Relaxed structures from a DFT study of these cases:
- interstitial H in ZrB2 (P6/mmm)
- a neutral B vacancy in ZrB2 (P6/mmm)
- H trapped at a vacancy of B in ZrB2 (P6/mmm)
- a neutral Zr vacancy in ZrB2 (P6/mmm)
- H trapped at a vacancy of Zr in ZrB2 (P6/mmm)
- H migration by the interstitial mechanism in ZrB2 (P6/mmm)

They can include metastable forms, forms that only their symmetry keeps from distorting, and reference structures, such as a clean host or a free molecule. Many lattices were held, and may come from another functional. Learned potentials proposed many of the starting structures, and made any amorphous part.

A supercell (128 B, 1 H and 64 Zr atoms), relaxed in r2SCAN:
193
Lattice="6.3352 -10.9729 0 -12.6704 0 0 0 0 -14.2039" pbc="T T T"
H -4.749 -10.06 -13.748
B -4.752 -10.058 -12.39
B -1.576 -10.057 -12.425
B 1.583 -10.057 -12.427
B 4.741 -10.057 -12.425
B -6.361 -9.129 -12.4
B -3.141 -9.129 -12.398
B 0.004 -9.144 -12.427
B 3.164 -9.144 -12.427
B -6.342 -7.307 -12.425
B -3.164 -7.307 -12.425
B 0 -7.314 -12.428
B 3.165 -7.314 -12.428
B -7.921 -6.397 -12.427
B -4.752 -6.393 -12.426
B -1.582 -6.398 -12.427
B 1.584 -6.401 -12.427
B -7.921 -4.572 -12.427
B -4.753 -4.57 -12.427
B -1.584 -4.572 -12.427
B 1.583 -4.573 -12.428
B -9.501 -3.661 -12.427
B -6.335 -3.657 -12.426
B -3.168 -3.657 -12.426
B -0.002 -3.661 -12.427
B -9.501 -1.837 -12.425
B -6.335 -1.829 -12.427
B -3.17 -1.829 -12.427
B -0.005 -1.836 -12.425
B -11.086 -0.945 -12.398
B -7.912 -0.918 -12.426
B -4.752 -0.915 -12.426
B -1.591 -0.918 -12.426
Zr -4.752 -8.223 -10.655
Zr -1.582 -8.228 -10.651
Zr 1.583 -8.229 -10.651
Zr 4.748 -8.228 -10.651
Zr -6.337 -5.484 -10.65
Zr -3.167 -5.484 -10.65
Zr 0 -5.486 -10.651
Zr 3.167 -5.487 -10.652
Zr -7.919 -2.745 -10.651
Zr -4.752 -2.743 -10.651
Zr -1.586 -2.745 -10.65
Zr 1.583 -2.745 -10.651
Zr -9.498 -0.003 -10.655
Zr -6.334 0 -10.651
Zr -3.171 0 -10.65
Zr -0.006 -0.002 -10.655
B -4.752 -10.058 -8.879
B -1.585 -10.058 -8.878
B 1.582 -10.057 -8.876
B 4.75 -10.058 -8.877
B -6.335 -9.144 -8.876
B -3.168 -9.144 -8.876
B 0.001 -9.144 -8.875
B 3.167 -9.144 -8.876
B -6.337 -7.314 -8.877
B -3.169 -7.315 -8.877
B 0 -7.314 -8.875
B 3.165 -7.314 -8.874
B -7.92 -6.4 -8.876
B -4.752 -6.401 -8.876
B -1.583 -6.401 -8.876
B 1.584 -6.401 -8.875
B -7.921 -4.571 -8.876
B -4.753 -4.571 -8.877
B -1.585 -4.572 -8.876
B 1.582 -4.572 -8.875
B -9.502 -3.658 -8.875
B -6.335 -3.657 -8.875
B -3.168 -3.658 -8.876
B 0 -3.658 -8.876
B -9.504 -1.828 -8.878
B -6.337 -1.828 -8.878
B -3.169 -1.828 -8.877
B -0.001 -1.828 -8.877
B -11.086 -0.914 -8.876
B -7.919 -0.914 -8.875
B -4.752 -0.915 -8.875
B -1.584 -0.914 -8.876
Zr -4.752 -8.229 -7.102
Zr -1.585 -8.229 -7.102
Zr 1.583 -8.229 -7.101
Zr 4.751 -8.229 -7.102
Zr -6.336 -5.486 -7.102
Zr -3.168 -5.486 -7.102
Zr 0 -5.486 -7.101
Zr 3.167 -5.486 -7.101
Zr -7.919 -2.743 -7.102
Zr -4.752 -2.743 -7.102
Zr -1.584 -2.743 -7.102
Zr 1.583 -2.743 -7.102
Zr -9.503 0 -7.102
Zr -6.336 0 -7.102
Zr -3.168 0.001 -7.102
Zr -0.001 0 -7.102
B -4.753 -10.058 -5.329
B -1.585 -10.058 -5.327
B 1.582 -10.057 -5.327
B 4.749 -10.058 -5.328
B -6.336 -9.144 -5.326
B -3.168 -9.144 -5.327
B 0 -9.144 -5.326
B 3.167 -9.144 -5.326
B -6.337 -7.314 -5.328
B -3.169 -7.314 -5.327
B -0.001 -7.315 -5.327
B 3.166 -7.314 -5.327
B -7.919 -6.401 -5.326
B -4.752 -6.4 -5.328
B -1.584 -6.401 -5.327
B 1.584 -6.401 -5.326
B -7.921 -4.571 -5.327
B -4.753 -4.571 -5.327
B -1.585 -4.572 -5.327
B 1.583 -4.571 -5.327
B -9.503 -3.658 -5.326
B -6.335 -3.658 -5.327
B -3.168 -3.658 -5.327
B 0 -3.658 -5.327
B -9.504 -1.829 -5.327
B -6.337 -1.828 -5.327
B -3.169 -1.828 -5.327
B -0.001 -1.829 -5.327
B -11.087 -0.914 -5.327
B -7.919 -0.914 -5.328
B -4.751 -0.914 -5.327
B -1.584 -0.914 -5.328
Zr -4.753 -8.226 -3.554
Zr -1.584 -8.229 -3.55
Zr 1.583 -8.229 -3.551
Zr 4.75 -8.229 -3.55
Zr -6.337 -5.485 -3.552
Zr -3.168 -5.485 -3.553
Zr 0 -5.486 -3.552
Zr 3.167 -5.486 -3.551
Zr -7.919 -2.744 -3.552
Zr -4.752 -2.743 -3.552
Zr -1.585 -2.744 -3.552
Zr 1.583 -2.743 -3.55
Zr -9.501 -0.001 -3.554
Zr -6.334 0.001 -3.552
Zr -3.17 0.001 -3.552
Zr -0.003 0 -3.554
B -4.753 -10.057 -1.821
B -1.581 -10.058 -1.778
B 1.582 -10.057 -1.777
B 4.746 -10.058 -1.779
B -6.333 -9.145 -1.776
B -3.17 -9.145 -1.777
B 0.001 -9.144 -1.776
B 3.167 -9.144 -1.775
B -6.338 -7.311 -1.779
B -3.167 -7.31 -1.779
B -0.001 -7.314 -1.776
B 3.166 -7.314 -1.776
B -7.92 -6.4 -1.775
B -4.752 -6.394 -1.78
B -1.583 -6.4 -1.776
B 1.584 -6.401 -1.775
B -7.921 -4.571 -1.777
B -4.753 -4.569 -1.777
B -1.585 -4.572 -1.776
B 1.583 -4.572 -1.776
B -9.502 -3.658 -1.776
B -6.335 -3.657 -1.777
B -3.168 -3.657 -1.777
B 0 -3.659 -1.776
B -9.502 -1.831 -1.778
B -6.334 -1.829 -1.777
B -3.171 -1.829 -1.777
B -0.004 -1.831 -1.778
B -11.086 -0.912 -1.777
B -7.914 -0.917 -1.781
B -4.752 -0.915 -1.777
B -1.589 -0.917 -1.78
Zr -4.753 -8.19 -0.007
Zr -1.584 -8.229 0.001
Zr 1.583 -8.229 0
Zr 4.751 -8.229 0.001
Zr -6.338 -5.482 0
Zr -3.166 -5.482 0
Zr 0 -5.486 0
Zr 3.166 -5.486 0
Zr -7.917 -2.747 0
Zr -4.752 -2.743 0
Zr -1.587 -2.747 0
Zr 1.583 -2.743 0.001
Zr -9.471 -0.019 -0.007
Zr -6.331 0 0
Zr -3.173 0 0
Zr -0.034 -0.018 -0.007

A supercell (127 B and 64 Zr atoms), relaxed in r2SCAN:
191
Lattice="6.3352 -10.9729 0 -12.6704 0 0 0 0 -14.2039" pbc="T T T"
Zr -1.583 -8.23 -14.202
B -0.001 -1.828 -12.478
B -4.752 -10.064 -12.44
B -1.584 -10.057 -12.43
B 1.582 -10.057 -12.429
B 4.75 -10.063 -12.44
B -6.335 -9.153 -12.442
B -3.168 -9.144 -12.428
B 0 -9.144 -12.424
B 3.168 -9.143 -12.428
B -6.336 -7.317 -12.431
B -3.169 -7.314 -12.429
B -0.001 -7.315 -12.43
B 3.167 -7.315 -12.43
B -7.919 -6.401 -12.43
B -4.751 -6.401 -12.43
B -1.584 -6.4 -12.428
B 1.584 -6.4 -12.428
B -7.922 -4.57 -12.432
B -4.75 -4.57 -12.431
B -1.58 -4.569 -12.44
B 1.578 -4.569 -12.44
B -9.511 -3.653 -12.443
B -6.335 -3.657 -12.43
B -3.159 -3.653 -12.442
B 0 -3.661 -12.441
B -9.508 -1.825 -12.44
B -6.336 -1.828 -12.43
B -3.164 -1.825 -12.44
B -11.084 -0.913 -12.441
B -7.919 -0.915 -12.428
B -4.752 -0.915 -12.428
B -1.587 -0.913 -12.443
Zr -4.754 -8.231 -10.655
Zr -1.585 -8.229 -10.653
Zr 1.585 -8.229 -10.654
Zr 4.753 -8.23 -10.655
Zr -6.336 -5.486 -10.658
Zr -3.167 -5.484 -10.655
Zr 0 -5.484 -10.651
Zr 3.167 -5.484 -10.655
Zr -7.921 -2.743 -10.655
Zr -4.75 -2.744 -10.655
Zr -1.581 -2.741 -10.661
Zr 1.581 -2.742 -10.662
Zr -9.505 -0.001 -10.651
Zr -6.336 -0.001 -10.654
Zr -3.167 0 -10.652
Zr 0 -0.003 -10.661
B -4.754 -10.059 -8.878
B -1.585 -10.058 -8.878
B 1.583 -10.058 -8.878
B 4.752 -10.059 -8.878
B -6.335 -9.146 -8.878
B -3.168 -9.144 -8.878
B 0 -9.144 -8.878
B 3.169 -9.143 -8.878
B -6.336 -7.315 -8.878
B -3.169 -7.314 -8.878
B -0.001 -7.314 -8.878
B 3.167 -7.314 -8.878
B -7.92 -6.401 -8.878
B -4.751 -6.401 -8.878
B -1.584 -6.4 -8.878
B 1.585 -6.4 -8.878
B -7.921 -4.571 -8.878
B -4.752 -4.571 -8.878
B -1.584 -4.569 -8.878
B 1.583 -4.569 -8.878
B -9.505 -3.656 -8.878
B -6.335 -3.657 -8.878
B -3.165 -3.656 -8.878
B 0 -3.656 -8.878
B -9.506 -1.829 -8.878
B -6.336 -1.829 -8.878
B -3.166 -1.829 -8.878
B -0.001 -1.828 -8.878
B -11.088 -0.915 -8.878
B -7.919 -0.915 -8.878
B -4.751 -0.915 -8.878
B -1.583 -0.915 -8.878
Zr -4.754 -8.231 -7.101
Zr -1.585 -8.229 -7.103
Zr 1.585 -8.229 -7.101
Zr 4.753 -8.23 -7.101
Zr -6.336 -5.486 -7.098
Zr -3.167 -5.484 -7.101
Zr 0 -5.484 -7.104
Zr 3.167 -5.484 -7.101
Zr -7.921 -2.743 -7.101
Zr -4.75 -2.744 -7.101
Zr -1.581 -2.741 -7.095
Zr 1.581 -2.741 -7.094
Zr -9.505 -0.001 -7.104
Zr -6.336 -0.001 -7.101
Zr -3.167 0 -7.104
Zr 0 -0.003 -7.095
B -4.752 -10.064 -5.316
B -1.584 -10.057 -5.326
B 1.582 -10.057 -5.327
B 4.75 -10.063 -5.316
B -6.335 -9.153 -5.313
B -3.168 -9.144 -5.328
B 0 -9.144 -5.332
B 3.168 -9.143 -5.327
B -6.336 -7.317 -5.325
B -3.169 -7.314 -5.326
B -0.001 -7.315 -5.326
B 3.167 -7.315 -5.326
B -7.919 -6.401 -5.325
B -4.751 -6.401 -5.326
B -1.584 -6.4 -5.328
B 1.584 -6.4 -5.328
B -7.922 -4.57 -5.324
B -4.75 -4.57 -5.325
B -1.58 -4.569 -5.316
B 1.578 -4.569 -5.316
B -9.511 -3.653 -5.312
B -6.335 -3.657 -5.325
B -3.159 -3.653 -5.313
B 0.001 -3.661 -5.315
B -9.508 -1.825 -5.316
B -6.336 -1.828 -5.326
B -3.164 -1.825 -5.316
B -0.001 -1.828 -5.278
B -11.083 -0.913 -5.315
B -7.919 -0.915 -5.328
B -4.752 -0.915 -5.327
B -1.587 -0.912 -5.313
Zr 0 -10.972 -3.552
Zr -1.584 -8.23 -3.554
Zr 1.583 -8.23 -3.552
Zr -6.335 -5.486 -3.551
Zr -3.161 -10.969 -3.544
Zr 3.16 -10.969 -3.544
Zr -4.751 -8.232 -3.547
Zr 4.751 -8.233 -3.546
Zr -3.165 -5.485 -3.547
Zr 0 -5.494 -3.544
Zr 3.164 -5.484 -3.547
Zr -7.922 -2.741 -3.547
Zr -4.749 -2.741 -3.546
Zr -1.579 -2.74 -3.52
Zr 1.577 -2.739 -3.517
Zr 0 -0.006 -3.52
B -4.732 -10.053 -1.776
B -1.579 -10.054 -1.776
B 1.577 -10.055 -1.776
B 4.73 -10.055 -1.776
B -6.335 -9.144 -1.776
B -3.16 -9.127 -1.776
B 0 -9.144 -1.776
B 3.161 -9.127 -1.776
B -6.336 -7.316 -1.776
B -3.164 -7.317 -1.776
B -0.001 -7.321 -1.776
B 3.162 -7.318 -1.776
B -7.919 -6.401 -1.776
B -4.75 -6.402 -1.776
B -1.595 -6.415 -1.776
B 1.594 -6.415 -1.776
B -7.92 -4.571 -1.776
B -4.751 -4.571 -1.776
B -1.579 -4.591 -1.776
B 1.576 -4.591 -1.776
B -0.001 -3.761 -1.776
B -9.503 -3.658 -1.776
B -6.335 -3.657 -1.776
B -3.167 -3.658 -1.776
B -9.49 -1.812 -1.776
B -6.336 -1.822 -1.776
B -3.182 -1.813 -1.776
B -10.997 -0.862 -1.776
B -7.901 -0.916 -1.776
B -4.769 -0.917 -1.776
B -1.674 -0.862 -1.776
Zr -3.161 -10.969 -0.008
Zr 0 -10.972 0
Zr 3.16 -10.969 -0.008
Zr -4.751 -8.232 -0.005
Zr 1.583 -8.23 0
Zr 4.751 -8.233 -0.005
Zr -6.335 -5.486 -0.001
Zr -3.165 -5.485 -0.005
Zr -0.001 -5.494 -0.008
Zr 3.164 -5.484 -0.005
Zr -7.922 -2.741 -0.005
Zr -4.749 -2.741 -0.005
Zr -1.579 -2.74 -0.032
Zr 1.577 -2.739 -0.035
Zr 0 -0.006 -0.032

A supercell (127 B, 1 H and 64 Zr atoms), relaxed in r2SCAN:
192
Lattice="6.3352 -10.9729 0 -12.6704 0 0 0 0 -14.2039" pbc="T T T"
Zr -0.001 -5.497 -14.198
B -0.001 -1.829 -12.473
B -4.752 -10.063 -12.441
B -1.584 -10.058 -12.431
B 1.582 -10.059 -12.431
B 4.75 -10.063 -12.441
B -6.335 -9.153 -12.445
B -3.168 -9.145 -12.43
B 0 -9.145 -12.426
B 3.168 -9.144 -12.43
B -6.336 -7.318 -12.433
B -3.17 -7.316 -12.431
B -0.001 -7.319 -12.427
B 3.167 -7.317 -12.431
B -7.919 -6.402 -12.431
B -4.751 -6.403 -12.431
B -1.585 -6.403 -12.428
B 1.585 -6.402 -12.428
B -7.921 -4.571 -12.433
B -4.751 -4.571 -12.432
B -1.582 -4.571 -12.436
B 1.58 -4.571 -12.436
B -9.509 -3.655 -12.443
B -6.335 -3.658 -12.433
B -3.161 -3.655 -12.442
B 0 -3.661 -12.44
B -9.506 -1.826 -12.438
B -6.336 -1.829 -12.431
B -3.166 -1.826 -12.438
B -11.083 -0.913 -12.442
B -7.918 -0.916 -12.43
B -4.752 -0.916 -12.43
B -1.587 -0.913 -12.443
Zr -4.753 -8.232 -10.657
Zr -1.585 -8.231 -10.654
Zr 1.585 -8.23 -10.655
Zr 4.753 -8.231 -10.657
Zr -6.336 -5.487 -10.659
Zr -3.168 -5.485 -10.657
Zr 0 -5.485 -10.654
Zr 3.167 -5.486 -10.656
Zr -7.921 -2.744 -10.656
Zr -4.751 -2.745 -10.656
Zr -1.582 -2.743 -10.662
Zr 1.582 -2.742 -10.662
Zr -9.505 -0.002 -10.654
Zr -6.336 -0.002 -10.655
Zr -3.166 -0.002 -10.654
Zr 0 -0.003 -10.662
B -4.754 -10.06 -8.88
B -1.585 -10.059 -8.88
B 1.583 -10.059 -8.88
B 4.752 -10.06 -8.88
B -6.335 -9.147 -8.88
B -3.168 -9.145 -8.88
B 0 -9.145 -8.88
B 3.169 -9.145 -8.88
B -6.336 -7.316 -8.88
B -3.169 -7.316 -8.88
B -0.001 -7.316 -8.88
B 3.168 -7.316 -8.88
B -7.919 -6.402 -8.88
B -4.751 -6.402 -8.88
B -1.584 -6.401 -8.88
B 1.584 -6.401 -8.88
B -7.92 -4.572 -8.88
B -4.752 -4.573 -8.88
B -1.585 -4.571 -8.88
B 1.583 -4.571 -8.88
B -9.505 -3.658 -8.88
B -6.335 -3.658 -8.88
B -3.166 -3.658 -8.88
B 0 -3.657 -8.88
B -9.506 -1.83 -8.88
B -6.336 -1.83 -8.88
B -3.167 -1.83 -8.88
B -0.001 -1.829 -8.88
B -11.088 -0.916 -8.88
B -7.919 -0.916 -8.88
B -4.751 -0.916 -8.88
B -1.582 -0.916 -8.88
Zr -4.753 -8.232 -7.103
Zr -1.585 -8.231 -7.106
Zr 1.585 -8.23 -7.105
Zr 4.753 -8.231 -7.103
Zr -6.336 -5.487 -7.102
Zr -3.168 -5.485 -7.104
Zr 0 -5.485 -7.106
Zr 3.167 -5.486 -7.104
Zr -7.921 -2.744 -7.104
Zr -4.751 -2.745 -7.104
Zr -1.582 -2.743 -7.099
Zr 1.582 -2.742 -7.098
Zr -9.505 -0.002 -7.106
Zr -6.336 -0.002 -7.105
Zr -3.166 -0.002 -7.106
Zr 0 -0.003 -7.099
B -4.752 -10.063 -5.32
B -1.584 -10.058 -5.329
B 1.582 -10.059 -5.33
B 4.75 -10.063 -5.32
B -6.335 -9.153 -5.316
B -3.168 -9.145 -5.331
B 0 -9.145 -5.335
B 3.168 -9.144 -5.331
B -6.336 -7.318 -5.327
B -3.17 -7.316 -5.33
B -0.001 -7.319 -5.334
B 3.167 -7.317 -5.33
B -7.919 -6.402 -5.329
B -4.751 -6.403 -5.329
B -1.585 -6.403 -5.333
B 1.585 -6.403 -5.333
B -7.921 -4.571 -5.327
B -4.751 -4.571 -5.328
B -1.582 -4.571 -5.325
B 1.58 -4.571 -5.325
B -9.509 -3.655 -5.318
B -6.335 -3.658 -5.328
B -3.161 -3.655 -5.319
B 0 -3.661 -5.321
B -9.506 -1.826 -5.322
B -6.336 -1.829 -5.329
B -3.166 -1.826 -5.322
B -0.001 -1.829 -5.288
B -11.083 -0.913 -5.319
B -7.918 -0.916 -5.33
B -4.752 -0.916 -5.331
B -1.587 -0.913 -5.318
Zr -1.583 -8.229 -3.557
Zr 1.581 -8.229 -3.556
Zr -6.335 -5.487 -3.554
Zr -3.169 -5.487 -3.553
Zr -0.001 -5.497 -3.563
Zr 3.168 -5.487 -3.553
Zr -7.921 -2.742 -3.55
Zr -6.336 0.001 -3.555
Zr -3.16 -10.969 -3.548
Zr 3.159 -10.969 -3.549
Zr -4.751 -8.232 -3.55
Zr 4.75 -8.232 -3.549
Zr -11.084 -2.739 -3.537
Zr -4.75 -2.742 -3.55
Zr -1.587 -2.739 -3.538
Zr 0 -0.007 -3.527
B -4.734 -10.053 -1.778
B -1.58 -10.055 -1.778
B 1.577 -10.055 -1.778
B 4.732 -10.054 -1.778
B -6.335 -9.146 -1.778
B -3.159 -9.128 -1.778
B 0 -9.143 -1.778
B 3.16 -9.128 -1.778
B -6.336 -7.316 -1.778
B -3.165 -7.315 -1.778
B -0.002 -7.319 -1.778
B 3.162 -7.315 -1.778
B -7.919 -6.401 -1.778
B -4.75 -6.402 -1.778
B -1.59 -6.411 -1.778
B 1.589 -6.41 -1.778
B -7.92 -4.572 -1.778
B -4.752 -4.572 -1.778
B -1.593 -4.597 -1.779
B 1.59 -4.597 -1.779
B 0 -3.795 -1.779
B -9.504 -3.658 -1.778
B -6.335 -3.658 -1.778
B -3.166 -3.658 -1.778
H -0.001 -2.53 -1.791
B -9.49 -1.813 -1.778
B -6.336 -1.823 -1.778
B -3.182 -1.813 -1.778
B -11 -0.864 -1.778
B -7.902 -0.916 -1.778
B -4.769 -0.916 -1.778
B -1.672 -0.864 -1.778
Zr -3.16 -10.969 -0.008
Zr 3.159 -10.969 -0.008
Zr -4.751 -8.232 -0.007
Zr -1.583 -8.229 0.001
Zr 1.581 -8.229 0
Zr 4.75 -8.232 -0.007
Zr -6.335 -5.487 -0.003
Zr -3.169 -5.487 -0.003
Zr 3.168 -5.487 -0.003
Zr -11.084 -2.739 -0.019
Zr -7.92 -2.742 -0.007
Zr -4.75 -2.742 -0.007
Zr -1.588 -2.739 -0.018
Zr -6.336 0.001 -0.001
Zr 0 -0.007 -0.03

A supercell (128 B and 63 Zr atoms), relaxed in r2SCAN:
191
Lattice="6.3352 -10.9729 0 -12.6704 0 0 0 0 -14.2039" pbc="T T T"
B -4.777 -10.072 -12.443
B -1.594 -10.06 -12.431
B 1.592 -10.06 -12.431
B 4.775 -10.072 -12.44
B -6.335 -9.173 -12.443
B -3.181 -9.151 -12.423
B 3.18 -9.152 -12.424
B 0 -9.145 -12.431
B -6.336 -7.33 -12.423
B -3.175 -7.321 -12.431
B -0.001 -7.315 -12.432
B 3.174 -7.322 -12.431
B -7.917 -6.41 -12.431
B -4.754 -6.41 -12.431
B -1.585 -6.4 -12.43
B 1.584 -6.4 -12.431
B -7.921 -4.572 -12.431
B -4.751 -4.572 -12.43
B -1.582 -4.563 -12.431
B 1.58 -4.562 -12.431
B -9.51 -3.651 -12.431
B -6.335 -3.658 -12.432
B -3.161 -3.651 -12.431
B 0 -3.643 -12.423
B -9.517 -1.821 -12.424
B -6.336 -1.827 -12.431
B -3.156 -1.821 -12.423
B -0.001 -1.8 -12.443
B -11.112 -0.9 -12.44
B -7.929 -0.912 -12.431
B -4.742 -0.912 -12.431
B -1.559 -0.9 -12.443
Zr -4.755 -8.234 -10.655
Zr -1.584 -8.23 -10.653
Zr 1.583 -8.229 -10.653
Zr 4.753 -8.235 -10.655
Zr -6.337 -5.486 -10.653
Zr -3.168 -5.486 -10.658
Zr 0 -5.486 -10.653
Zr 3.167 -5.486 -10.659
Zr -7.919 -2.743 -10.653
Zr -4.753 -2.742 -10.653
Zr -1.582 -2.738 -10.655
Zr 1.581 -2.738 -10.655
Zr -9.509 0 -10.655
Zr -6.336 0 -10.659
Zr -3.163 0.001 -10.655
Zr -0.001 0 -10.639
B -4.752 -10.058 -8.878
B -1.585 -10.058 -8.879
B 1.583 -10.058 -8.879
B 4.75 -10.058 -8.878
B -6.335 -9.143 -8.878
B -3.168 -9.144 -8.877
B 0 -9.145 -8.878
B 3.167 -9.144 -8.878
B -6.336 -7.314 -8.877
B -3.168 -7.315 -8.879
B -0.001 -7.315 -8.88
B 3.166 -7.315 -8.879
B -7.919 -6.401 -8.879
B -4.751 -6.401 -8.879
B -1.585 -6.4 -8.878
B 1.585 -6.4 -8.878
B -7.921 -4.572 -8.878
B -4.751 -4.572 -8.878
B -1.585 -4.572 -8.879
B 1.583 -4.572 -8.879
B -9.503 -3.658 -8.879
B -6.335 -3.658 -8.88
B -3.168 -3.658 -8.879
B 0 -3.658 -8.877
B -9.503 -1.829 -8.878
B -6.336 -1.827 -8.878
B -3.169 -1.829 -8.877
B -0.001 -1.829 -8.878
B -11.086 -0.915 -8.878
B -7.919 -0.914 -8.879
B -4.752 -0.914 -8.879
B -1.585 -0.915 -8.878
Zr -4.752 -8.23 -7.102
Zr -1.583 -8.229 -7.102
Zr 1.583 -8.229 -7.102
Zr 4.75 -8.228 -7.102
Zr -6.336 -5.485 -7.102
Zr -3.168 -5.486 -7.102
Zr -0.001 -5.488 -7.102
Zr 3.167 -5.486 -7.102
Zr -7.919 -2.743 -7.102
Zr -4.753 -2.744 -7.102
Zr -1.584 -2.743 -7.102
Zr 1.584 -2.744 -7.102
Zr -9.502 0 -7.102
Zr -6.336 0 -7.102
Zr -3.17 0 -7.102
Zr -0.001 0 -7.102
B -4.752 -10.058 -5.326
B -1.585 -10.058 -5.325
B 1.583 -10.058 -5.325
B 4.75 -10.058 -5.326
B -6.335 -9.143 -5.326
B -3.168 -9.144 -5.327
B 0 -9.145 -5.326
B 3.167 -9.144 -5.326
B -6.336 -7.314 -5.327
B -3.168 -7.315 -5.325
B -0.001 -7.315 -5.324
B 3.166 -7.315 -5.325
B -7.919 -6.401 -5.325
B -4.751 -6.401 -5.325
B -1.585 -6.4 -5.327
B 1.584 -6.4 -5.326
B -7.921 -4.572 -5.326
B -4.751 -4.572 -5.327
B -1.585 -4.572 -5.325
B 1.583 -4.572 -5.325
B -9.503 -3.658 -5.325
B -6.335 -3.658 -5.325
B -3.168 -3.658 -5.325
B 0 -3.658 -5.327
B -9.503 -1.829 -5.326
B -6.336 -1.827 -5.326
B -3.169 -1.829 -5.327
B -0.001 -1.829 -5.326
B -11.086 -0.915 -5.327
B -7.919 -0.914 -5.325
B -4.752 -0.914 -5.325
B -1.585 -0.915 -5.326
Zr -1.584 -8.23 -3.552
Zr 1.583 -8.229 -3.551
Zr -6.337 -5.486 -3.552
Zr 0 -5.487 -3.552
Zr -7.919 -2.743 -3.551
Zr -4.753 -2.743 -3.552
Zr -0.001 0 -3.565
Zr -4.755 -8.234 -3.549
Zr 4.753 -8.235 -3.549
Zr -3.168 -5.486 -3.546
Zr 3.167 -5.486 -3.545
Zr -1.582 -2.738 -3.549
Zr 1.581 -2.738 -3.549
Zr -9.509 0 -3.549
Zr -6.336 0 -3.545
Zr -3.163 0.001 -3.549
B -4.777 -10.072 -1.761
B -1.594 -10.06 -1.773
B 1.592 -10.061 -1.774
B 4.775 -10.072 -1.764
B -6.335 -9.173 -1.761
B -3.181 -9.151 -1.781
B 3.18 -9.152 -1.78
B 0 -9.145 -1.773
B -6.336 -7.33 -1.781
B -3.175 -7.321 -1.774
B -0.001 -7.315 -1.772
B 3.174 -7.322 -1.774
B -7.917 -6.41 -1.773
B -4.754 -6.41 -1.774
B -1.585 -6.4 -1.774
B 1.584 -6.4 -1.773
B -7.921 -4.572 -1.773
B -4.751 -4.572 -1.774
B -1.582 -4.563 -1.774
B 1.58 -4.562 -1.773
B -9.51 -3.651 -1.774
B -6.335 -3.658 -1.772
B -3.161 -3.651 -1.774
B 0 -3.643 -1.781
B -9.517 -1.821 -1.78
B -6.336 -1.827 -1.773
B -3.156 -1.821 -1.781
B -0.001 -1.8 -1.761
B -11.112 -0.9 -1.764
B -7.929 -0.912 -1.774
B -4.742 -0.912 -1.773
B -1.559 -0.9 -1.761
Zr -3.211 -10.972 0
Zr -4.773 -8.266 0
Zr 4.773 -8.266 0
Zr -1.593 -8.234 0
Zr 1.591 -8.234 0
Zr -6.335 -5.496 0
Zr -3.168 -5.486 0
Zr -0.001 -5.476 0
Zr 3.167 -5.486 0
Zr -7.928 -2.738 0
Zr -4.743 -2.739 0
Zr -1.563 -2.707 0
Zr 1.561 -2.706 0
Zr -6.336 0 0
Zr -3.125 -0.001 0
